Relaxed structures: P6/mmm LaZn5(11-21) on Pnma Mg2SiO4(010)

2 cells of LaZn5(11-21) on 2 of Mg2SiO4(010), with [1-100] along [001]; the film is strained by +1.5% and +1.2% in the plane and −0.9% along its normal. The learned potential PET-MAD placed the film on the substrate, for up to three pairs of terminations. DFT then relaxed up to 6 Å on each side of the interface, with the rest of the substrate held and the rest of the film rigid, and the same atoms of each slab alone.

The interface (12 La, 56 Mg, 112 O, 28 Si and 60 Zn atoms), relaxed in r2SCAN+rVV10:
268
Lattice="9.4787 0 0 0 10.1157 0 0 0 48" pbc="T T F"
O 1.062 3.768 6.721
O 5.802 3.768 6.721
Mg 2.086 5.651 6.867
Mg 6.825 5.651 6.867
O 1.823 7.704 7.026
O 6.562 7.704 7.026
O 1.594 0.414 7.827
O 6.334 0.414 7.827
Si 0.249 4.173 8.047
Si 4.988 4.173 8.047
O 3.362 4.26 7.983
O 8.102 4.26 7.983
Si 2.214 9.009 7.982
Si 6.953 9.009 7.982
Mg 2.242 2.263 8.116
Mg 6.981 2.263 8.116
O 3.809 9.069 8.108
O 8.549 9.069 8.108
O 0.855 5.669 8.353
O 5.594 5.669 8.353
Mg 0.11 7.458 8.443
Mg 4.849 7.458 8.443
O 0.948 3.333 9.293
O 5.687 3.333 9.293
Mg 0.117 0.087 9.36
Mg 4.856 0.087 9.36
O 1.416 8.575 9.414
O 6.155 8.575 9.414
Mg 2.311 5 9.641
Mg 7.05 5 9.641
O 3.425 1.701 9.729
O 8.165 1.701 9.729
O 3.618 6.706 9.825
O 8.358 6.706 9.825
Si 2.749 0.947 11.027
Si 7.488 0.947 11.027
O 1.131 0.96 11.014
O 5.87 0.96 11.014
O 3.479 9.595 11.044
O 8.218 9.595 11.044
Mg 0.035 2.769 11.064
Mg 4.774 2.769 11.064
O 3.674 4.487 11.065
O 8.414 4.487 11.065
O 1.244 5.959 11.096
Si 4.374 5.991 11.082
O 5.984 5.959 11.096
Si 9.113 5.991 11.082
Mg 2.36 7.91 11.053
Mg 7.1 7.91 11.053
O 3.432 1.654 12.361
O 8.172 1.654 12.361
O 3.677 6.712 12.361
O 8.416 6.712 12.361
Mg 0 0 12.548
Mg 4.739 0 12.548
Mg 2.37 5.058 12.548
Mg 7.109 5.058 12.548
O 1.063 3.404 12.735
O 5.802 3.404 12.735
O 1.307 8.461 12.735
O 6.046 8.461 12.735
O 1.316 0.549 14.034
O 6.056 0.549 14.034
Mg 2.41 2.262 14.034
Mg 7.15 2.262 14.034
Si 0.347 4.107 14.034
O 3.471 4.131 14.034
Si 5.087 4.107 14.034
O 8.21 4.131 14.034
O 1.053 5.607 14.034
O 5.793 5.607 14.034
Mg 4.699 7.32 14.034
Mg 9.438 7.32 14.034
Si 2.022 9.165 14.034
O 3.638 9.189 14.034
Si 6.762 9.165 14.034
O 8.377 9.189 14.034
O 1.063 3.404 15.332
O 5.802 3.404 15.332
O 1.307 8.461 15.332
O 6.046 8.461 15.332
Mg 0 0 15.519
Mg 4.739 0 15.519
Mg 2.37 5.058 15.519
Mg 7.109 5.058 15.519
O 3.432 1.654 15.706
O 8.172 1.654 15.706
O 3.677 6.712 15.706
O 8.416 6.712 15.706
O 1.101 0.926 17.004
O 5.841 0.926 17.004
Si 2.717 0.951 17.004
Si 7.456 0.951 17.004
Mg 0.041 2.796 17.004
Mg 4.78 2.796 17.004
O 3.686 4.509 17.004
O 8.425 4.509 17.004
O 1.268 5.984 17.004
Si 4.392 6.009 17.004
O 6.008 5.984 17.004
Si 9.132 6.009 17.004
Mg 2.329 7.854 17.004
Mg 7.068 7.854 17.004
O 3.423 9.567 17.004
O 8.162 9.567 17.004
O 3.432 1.654 18.302
O 8.172 1.654 18.302
O 3.677 6.712 18.302
O 8.416 6.712 18.302
Mg 0 0 18.489
Mg 4.739 0 18.489
Mg 2.37 5.058 18.489
Mg 7.109 5.058 18.489
O 1.063 3.404 18.676
O 5.802 3.404 18.676
O 1.307 8.461 18.676
O 6.046 8.461 18.676
O 1.316 0.549 19.974
O 6.056 0.549 19.974
Mg 2.41 2.262 19.974
Mg 7.15 2.262 19.974
Si 0.347 4.107 19.974
O 3.471 4.131 19.974
Si 5.087 4.107 19.974
O 8.21 4.131 19.974
O 1.053 5.607 19.974
O 5.793 5.607 19.974
Mg 4.699 7.32 19.974
Mg 9.438 7.32 19.974
Si 2.022 9.165 19.974
O 3.638 9.189 19.974
Si 6.762 9.165 19.974
O 8.377 9.189 19.974
O 1.063 3.404 21.273
O 5.802 3.404 21.273
O 1.307 8.461 21.273
O 6.046 8.461 21.273
Mg 0 0 21.459
Mg 4.739 0 21.459
Mg 2.37 5.058 21.459
Mg 7.109 5.058 21.459
O 3.432 1.654 21.646
O 8.172 1.654 21.646
O 3.677 6.712 21.646
O 8.416 6.712 21.646
Si 7.475 0.942 22.946
Mg 0.037 2.794 22.925
Mg 4.773 2.813 22.942
O 3.656 4.501 22.948
O 8.397 4.498 22.938
Si 4.374 5.985 22.935
Si 9.115 5.982 22.94
Mg 2.33 7.882 22.938
Mg 7.083 7.873 22.929
O 1.119 0.941 22.968
Si 2.734 0.947 22.951
O 5.859 0.965 22.984
O 1.251 5.98 22.969
O 5.988 5.987 22.985
O 3.452 9.581 22.962
O 8.182 9.571 22.952
O 3.458 1.697 24.23
O 8.196 1.671 24.227
O 3.641 6.677 24.229
O 8.413 6.672 24.252
Mg 2.342 5.07 24.489
Mg 7.091 5.088 24.521
Mg 0.016 0.026 24.563
Mg 4.769 0.083 24.565
O 1.044 3.461 24.585
O 1.335 8.489 24.583
O 6.066 8.512 24.559
O 5.713 3.539 24.654
Mg 7.031 2.314 25.721
Mg 4.733 7.46 25.651
Mg 2.282 2.268 25.75
Mg 0.103 7.365 25.754
O 1.463 0.533 25.934
O 8.145 4.022 25.879
Si 0.254 4.059 25.91
O 8.431 9.003 25.875
O 3.688 9.114 25.864
Si 6.846 9.126 25.89
Si 2.091 9.161 25.909
O 6.262 0.523 25.986
Si 5.037 4.125 26.042
O 3.407 4.095 26.061
O 0.963 5.552 26.065
O 5.632 5.669 26.132
O 0.969 3.215 27.123
O 1.522 8.183 27.101
O 6.146 8.213 27.089
O 5.728 3.188 27.173
Mg 2.187 4.804 27.627
Mg 6.346 6.405 27.886
Zn 6.03 9.578 28.638
Zn 0.295 2.878 29.078
La 1.726 8.126 29.326
La 6.292 3.01 29.376
Zn 8.519 0.534 29.508
Zn 8.668 5.561 29.485
Zn 3.97 0.539 29.637
Zn 3.925 5.617 29.565
Zn 8.02 8.053 29.633
Zn 3.094 2.952 29.658
Zn 1.531 1.134 30.542
Zn 6.239 6.279 30.613
La 1.472 4.555 31.616
Zn 8.641 1.98 31.682
Zn 4.67 4.473 31.744
Zn 7.851 4.477 31.716
Zn 3.909 7.045 31.69
La 6.236 9.526 31.704
Zn 9.451 9.511 31.684
Zn 3.964 1.964 31.824
Zn 8.72 6.98 31.777
Zn 3.114 9.524 31.751
Zn 6.299 2.718 32.875
Zn 1.562 7.772 32.882
La 1.547 0.935 33.948
Zn 8.68 3.416 33.944
Zn 3.142 5.93 33.939
Zn 8.631 8.484 33.941
Zn 4.691 0.868 33.99
Zn 7.884 0.876 33.952
Zn 3.912 3.441 33.985
Zn 9.453 5.934 33.982
La 6.293 5.979 33.971
Zn 3.95 8.449 33.959
Zn 1.556 4.142 35.089
Zn 6.295 9.2 35.089
Zn 3.146 2.359 36.218
La 6.295 2.362 36.211
Zn 9.448 2.353 36.217
Zn 3.928 4.885 36.215
Zn 8.662 4.883 36.214
La 1.556 7.42 36.211
Zn 4.709 7.411 36.217
Zn 7.885 7.417 36.218
Zn 3.923 9.94 36.214
Zn 8.668 9.943 36.215
Zn 1.555 0.56 37.335
Zn 6.295 5.618 37.335
Zn 3.898 1.282 38.438
Zn 8.687 1.282 38.439
La 1.556 3.865 38.381
Zn 3.948 6.34 38.439
Zn 8.637 6.34 38.438
La 6.296 8.922 38.381
Zn 4.72 3.826 38.456
Zn 7.868 3.828 38.458
Zn 3.128 8.886 38.458
Zn 9.459 8.883 38.456
Zn 6.291 2.047 39.632
Zn 1.551 7.105 39.632
La 1.551 0.245 40.705
Zn 4.718 0.266 40.729
Zn 7.86 0.267 40.734
Zn 3.858 2.693 40.663
Zn 8.701 2.698 40.671
Zn 3.121 5.324 40.734
La 6.291 5.303 40.705
Zn 9.457 5.324 40.729
Zn 3.962 7.756 40.671
Zn 8.597 7.751 40.663
Zn 1.539 3.358 41.386
Zn 6.279 8.416 41.386

The strained slab of P6/mmm LaZn5(11-21) alone (12 La and 60 Zn atoms), relaxed in r2SCAN+rVV10:
72
Lattice="9.4787 0 0 0 10.1157 0 0 0 25.6" pbc="T T F"
Zn 0.052 2.95 6.784
Zn 3.047 2.949 6.784
Zn 4.791 8.007 6.784
Zn 7.786 8.007 6.784
Zn 3.938 0.462 6.939
Zn 8.64 0.462 6.939
La 6.289 3.04 6.926
Zn 3.9 5.52 6.939
Zn 8.677 5.52 6.939
La 1.549 8.098 6.926
Zn 1.55 1.153 7.909
Zn 6.289 6.21 7.909
Zn 3.977 1.957 9.097
Zn 8.602 1.957 9.097
La 1.55 4.483 9.058
Zn 3.862 7.015 9.097
Zn 8.717 7.015 9.097
La 6.289 9.541 9.058
Zn 4.706 4.471 9.161
Zn 7.873 4.471 9.16
Zn 3.133 9.529 9.16
Zn 9.446 9.529 9.161
Zn 6.29 2.674 10.236
Zn 1.55 7.732 10.236
La 1.552 0.935 11.341
La 6.291 5.993 11.341
Zn 4.692 0.872 11.354
Zn 7.888 0.872 11.353
Zn 3.893 3.406 11.356
Zn 8.687 3.406 11.356
Zn 3.149 5.93 11.353
Zn 9.431 5.93 11.354
Zn 3.948 8.464 11.356
Zn 8.632 8.464 11.356
Zn 1.551 4.134 12.473
Zn 6.29 9.192 12.473
Zn 9.443 2.345 13.601
Zn 3.141 2.351 13.603
La 6.29 2.354 13.595
Zn 3.923 4.876 13.599
Zn 8.657 4.874 13.598
La 1.551 7.412 13.595
Zn 4.704 7.403 13.601
Zn 7.88 7.409 13.603
Zn 3.918 9.932 13.598
Zn 8.662 9.934 13.599
Zn 1.55 0.552 14.719
Zn 6.289 5.61 14.719
Zn 3.893 1.274 15.822
Zn 8.682 1.274 15.823
Zn 4.715 3.817 15.84
Zn 7.862 3.82 15.842
La 1.551 3.856 15.765
Zn 3.942 6.332 15.823
Zn 8.632 6.332 15.822
Zn 3.123 8.878 15.842
La 6.29 8.914 15.765
Zn 9.454 8.875 15.84
Zn 6.285 2.039 17.016
Zn 1.546 7.097 17.016
Zn 3.853 2.685 18.047
Zn 8.592 7.743 18.047
La 1.546 0.236 18.09
Zn 4.712 0.258 18.113
Zn 7.855 0.259 18.119
Zn 8.696 2.69 18.055
Zn 3.115 5.316 18.119
La 6.285 5.294 18.09
Zn 9.452 5.316 18.113
Zn 3.957 7.748 18.055
Zn 1.534 3.35 18.77
Zn 6.273 8.408 18.77

The interface (12 La, 56 Mg, 112 O, 28 Si and 60 Zn atoms), relaxed in r2SCAN+rVV10:
268
Lattice="9.4787 0 0 0 10.1157 0 0 0 48" pbc="T T F"
O 1.062 3.768 6.916
O 5.802 3.768 6.916
Mg 2.086 5.651 7.062
Mg 6.825 5.651 7.062
O 1.823 7.704 7.221
O 6.562 7.704 7.221
O 1.594 0.414 8.023
O 6.334 0.414 8.023
Si 0.249 4.173 8.243
Si 4.988 4.173 8.243
O 3.362 4.26 8.179
O 8.102 4.26 8.179
Si 2.214 9.009 8.177
Si 6.953 9.009 8.177
Mg 2.242 2.263 8.312
Mg 6.981 2.263 8.312
O 3.809 9.069 8.304
O 8.549 9.069 8.304
O 0.855 5.669 8.548
O 5.594 5.669 8.548
Mg 0.11 7.458 8.638
Mg 4.849 7.458 8.638
O 0.948 3.333 9.489
O 5.687 3.333 9.489
Mg 0.117 0.087 9.556
Mg 4.856 0.087 9.556
O 1.416 8.575 9.61
O 6.155 8.575 9.61
Mg 2.311 5 9.836
Mg 7.05 5 9.836
O 3.425 1.701 9.924
O 8.165 1.701 9.924
O 3.618 6.706 10.02
O 8.358 6.706 10.02
Si 2.749 0.947 11.223
Si 7.488 0.947 11.223
O 1.131 0.96 11.209
O 5.87 0.96 11.209
Mg 2.36 7.91 11.249
Mg 7.1 7.91 11.249
O 3.479 9.595 11.24
O 8.218 9.595 11.24
Mg 0.035 2.769 11.259
Mg 4.774 2.769 11.259
O 3.674 4.487 11.261
O 8.414 4.487 11.261
O 1.244 5.959 11.291
Si 4.374 5.991 11.277
O 5.984 5.959 11.291
Si 9.113 5.991 11.277
O 3.432 1.654 12.557
O 8.172 1.654 12.557
O 3.677 6.712 12.557
O 8.416 6.712 12.557
Mg 0 0 12.744
Mg 4.739 0 12.744
Mg 2.37 5.058 12.744
Mg 7.109 5.058 12.744
O 1.063 3.404 12.931
O 5.802 3.404 12.931
O 1.307 8.461 12.931
O 6.046 8.461 12.931
O 1.316 0.549 14.229
O 6.056 0.549 14.229
Mg 2.41 2.262 14.229
Mg 7.15 2.262 14.229
Si 0.347 4.107 14.229
O 3.471 4.131 14.229
Si 5.087 4.107 14.229
O 8.21 4.131 14.229
O 1.053 5.607 14.229
O 5.793 5.607 14.229
Mg 4.699 7.32 14.229
Mg 9.438 7.32 14.229
Si 2.022 9.165 14.229
O 3.638 9.189 14.229
Si 6.762 9.165 14.229
O 8.377 9.189 14.229
O 1.063 3.404 15.528
O 5.802 3.404 15.528
O 1.307 8.461 15.528
O 6.046 8.461 15.528
Mg 0 0 15.714
Mg 4.739 0 15.714
Mg 2.37 5.058 15.714
Mg 7.109 5.058 15.714
O 3.432 1.654 15.901
O 8.172 1.654 15.901
O 3.677 6.712 15.901
O 8.416 6.712 15.901
O 1.101 0.926 17.2
O 5.841 0.926 17.2
Si 2.717 0.951 17.2
Si 7.456 0.951 17.2
Mg 0.041 2.796 17.2
Mg 4.78 2.796 17.2
O 3.686 4.509 17.2
O 8.425 4.509 17.2
O 1.268 5.984 17.2
Si 4.392 6.009 17.2
O 6.008 5.984 17.2
Si 9.132 6.009 17.2
Mg 2.329 7.854 17.2
Mg 7.068 7.854 17.2
O 3.423 9.567 17.2
O 8.162 9.567 17.2
O 3.432 1.654 18.498
O 8.172 1.654 18.498
O 3.677 6.712 18.498
O 8.416 6.712 18.498
Mg 0 0 18.685
Mg 4.739 0 18.685
Mg 2.37 5.058 18.685
Mg 7.109 5.058 18.685
O 1.063 3.404 18.872
O 5.802 3.404 18.872
O 1.307 8.461 18.872
O 6.046 8.461 18.872
O 1.316 0.549 20.17
O 6.056 0.549 20.17
Mg 2.41 2.262 20.17
Mg 7.15 2.262 20.17
Si 0.347 4.107 20.17
O 3.471 4.131 20.17
Si 5.087 4.107 20.17
O 8.21 4.131 20.17
O 1.053 5.607 20.17
O 5.793 5.607 20.17
Mg 4.699 7.32 20.17
Mg 9.438 7.32 20.17
Si 2.022 9.165 20.17
O 3.638 9.189 20.17
Si 6.762 9.165 20.17
O 8.377 9.189 20.17
O 1.063 3.404 21.468
O 5.802 3.404 21.468
O 1.307 8.461 21.468
O 6.046 8.461 21.468
Mg 0 0 21.655
Mg 4.739 0 21.655
Mg 2.37 5.058 21.655
Mg 7.109 5.058 21.655
O 3.432 1.654 21.842
O 8.172 1.654 21.842
O 3.677 6.712 21.842
O 8.416 6.712 21.842
Si 2.731 0.937 23.144
Si 7.469 0.943 23.147
Mg 0.036 2.782 23.108
Mg 4.764 2.787 23.102
O 3.657 4.501 23.142
O 8.409 4.498 23.136
Si 4.373 5.992 23.13
Si 9.118 5.995 23.131
O 3.451 9.575 23.145
O 5.855 0.946 23.169
O 1.117 0.95 23.175
O 1.253 5.988 23.165
O 5.987 5.988 23.153
Mg 2.322 7.9 23.156
Mg 7.062 7.895 23.175
O 8.182 9.578 23.161
O 3.461 1.679 24.423
O 8.183 1.689 24.43
O 3.658 6.675 24.439
O 8.407 6.667 24.446
Mg 7.077 5.073 24.616
Mg 2.341 5.09 24.656
Mg 4.767 0.026 24.775
Mg 9.455 0.033 24.804
O 1.042 3.443 24.786
O 5.731 3.483 24.768
O 6.063 8.483 24.834
O 1.3 8.556 24.772
Mg 6.985 2.239 25.937
Mg 2.33 2.266 25.925
Mg 4.769 7.421 25.928
Mg 0.052 7.414 25.952
Si 0.313 4.059 26.113
Si 5.027 4.128 26.107
O 8.178 4.059 26.12
O 8.376 9.04 26.135
O 3.651 9.073 26.054
Si 2.062 9.156 26.145
O 6.19 0.513 26.18
O 1.451 0.56 26.24
O 3.411 4.134 26.196
O 0.962 5.567 26.233
O 5.735 5.618 26.207
Si 6.779 9.116 26.224
O 1.031 3.253 27.349
O 5.811 3.309 27.273
O 1.416 8.156 27.25
O 6.104 8.156 27.39
Mg 7.174 4.947 27.594
Mg 2.21 5.001 27.784
Zn 0.929 8.686 29.039
Zn 5.556 3.528 29.24
La 0.867 1.961 29.414
La 5.732 7.323 29.522
Zn 8.839 6.772 29.742
Zn 7.308 1.826 29.935
Zn 2.596 6.902 29.939
Zn 3.902 1.837 29.953
Zn 3.102 9.592 29.994
Zn 8.227 9.595 29.962
Zn 3.463 4.531 30.083
Zn 7.814 4.481 30.091
Zn 0.925 5.105 30.916
Zn 5.623 0.184 31.048
Zn 2.39 3.273 32.042
Zn 8.874 3.29 32.057
La 0.872 8.386 32.11
Zn 4.078 8.389 32.075
Zn 7.198 8.421 32.085
Zn 3.246 0.834 32.225
Zn 8.017 0.836 32.206
La 5.633 3.347 32.227
Zn 3.285 5.888 32.223
Zn 8 5.92 32.167
Zn 0.888 1.567 33.265
Zn 5.642 6.694 33.306
Zn 3.263 2.317 34.399
Zn 7.997 2.315 34.398
Zn 4.044 4.843 34.401
Zn 7.22 4.849 34.403
La 0.891 4.852 34.395
Zn 3.258 7.373 34.398
Zn 8.002 7.375 34.399
Zn 2.481 9.907 34.403
La 5.63 9.91 34.395
Zn 8.783 9.901 34.401
Zn 5.63 3.066 35.525
Zn 0.891 8.123 35.525
La 0.888 1.216 36.618
Zn 4.032 1.267 36.628
Zn 7.223 1.27 36.632
Zn 3.262 3.783 36.615
Zn 7.994 3.783 36.615
Zn 2.483 6.328 36.632
La 5.628 6.273 36.618
Zn 8.772 6.325 36.628
Zn 3.254 8.841 36.615
Zn 8.001 8.841 36.615
Zn 0.887 4.532 37.732
Zn 5.626 9.589 37.732
Zn 2.435 2.712 38.816
Zn 8.815 2.711 38.816
Zn 4.075 7.769 38.816
Zn 7.175 7.77 38.816
Zn 3.288 0.158 38.851
Zn 7.965 0.157 38.852
La 5.628 2.734 38.894
Zn 3.226 5.215 38.852
Zn 8.028 5.216 38.851
La 0.889 7.792 38.894
Zn 0.886 0.939 40.075
Zn 5.625 5.997 40.075
Zn 3.347 1.636 41.015
Zn 7.894 1.63 41.012
Zn 3.155 6.688 41.012
Zn 8.086 6.694 41.015
La 0.886 4.199 41.067
La 5.625 9.257 41.067
Zn 4.102 4.173 41.158
Zn 7.146 4.178 41.165
Zn 2.406 9.236 41.165
Zn 8.842 9.23 41.158

The strained slab of P6/mmm LaZn5(11-21) alone (12 La and 60 Zn atoms), relaxed in r2SCAN+rVV10:
72
Lattice="9.4787 0 0 0 10.1157 0 0 0 25.6" pbc="T T F"
Zn 5.617 3.842 6.805
Zn 0.878 8.9 6.805
Zn 4.1 1.855 7.46
Zn 7.133 1.853 7.458
La 0.877 1.97 7.478
Zn 3.317 4.512 7.537
Zn 7.918 4.512 7.537
Zn 2.394 6.911 7.458
Zn 8.84 6.912 7.46
La 5.617 7.028 7.478
Zn 3.178 9.57 7.537
Zn 8.056 9.57 7.537
Zn 5.617 0.038 8.489
Zn 0.878 5.096 8.489
Zn 3.163 0.856 9.746
Zn 8.072 0.856 9.746
Zn 2.481 3.381 9.738
Zn 8.755 3.382 9.739
Zn 3.333 5.913 9.746
Zn 7.902 5.914 9.746
Zn 4.016 8.44 9.739
Zn 7.22 8.439 9.738
La 5.619 3.34 9.825
La 0.88 8.398 9.825
Zn 0.878 1.63 10.888
Zn 5.617 6.688 10.887
Zn 3.25 2.327 12.004
Zn 7.985 2.325 12.002
La 0.878 4.863 12
Zn 4.032 4.854 12.005
Zn 7.208 4.86 12.007
Zn 3.245 7.383 12.002
Zn 7.99 7.385 12.004
Zn 2.468 9.918 12.007
La 5.618 9.921 12
Zn 8.771 9.912 12.005
Zn 5.618 3.076 13.13
Zn 0.878 8.134 13.13
La 0.876 1.226 14.222
Zn 4.02 1.278 14.233
Zn 7.21 1.281 14.236
Zn 3.249 3.793 14.219
Zn 7.981 3.793 14.22
Zn 2.471 6.339 14.236
La 5.615 6.284 14.222
Zn 8.759 6.336 14.233
Zn 3.242 8.851 14.22
Zn 7.989 8.851 14.219
Zn 0.874 4.542 15.336
Zn 5.614 9.6 15.336
Zn 2.423 2.723 16.421
Zn 8.802 2.722 16.421
Zn 4.063 7.78 16.421
Zn 7.162 7.781 16.421
Zn 3.276 0.169 16.456
Zn 7.953 0.168 16.456
La 5.616 2.745 16.498
Zn 3.213 5.225 16.456
Zn 8.015 5.226 16.456
La 0.876 7.802 16.498
Zn 0.873 0.949 17.68
Zn 5.613 6.007 17.68
Zn 3.335 1.647 18.619
Zn 7.882 1.64 18.616
Zn 3.143 6.698 18.616
Zn 8.074 6.705 18.619
La 0.874 4.209 18.671
La 5.613 9.267 18.671
Zn 4.09 4.183 18.762
Zn 7.133 4.189 18.769
Zn 2.394 9.246 18.769
Zn 8.829 9.241 18.762
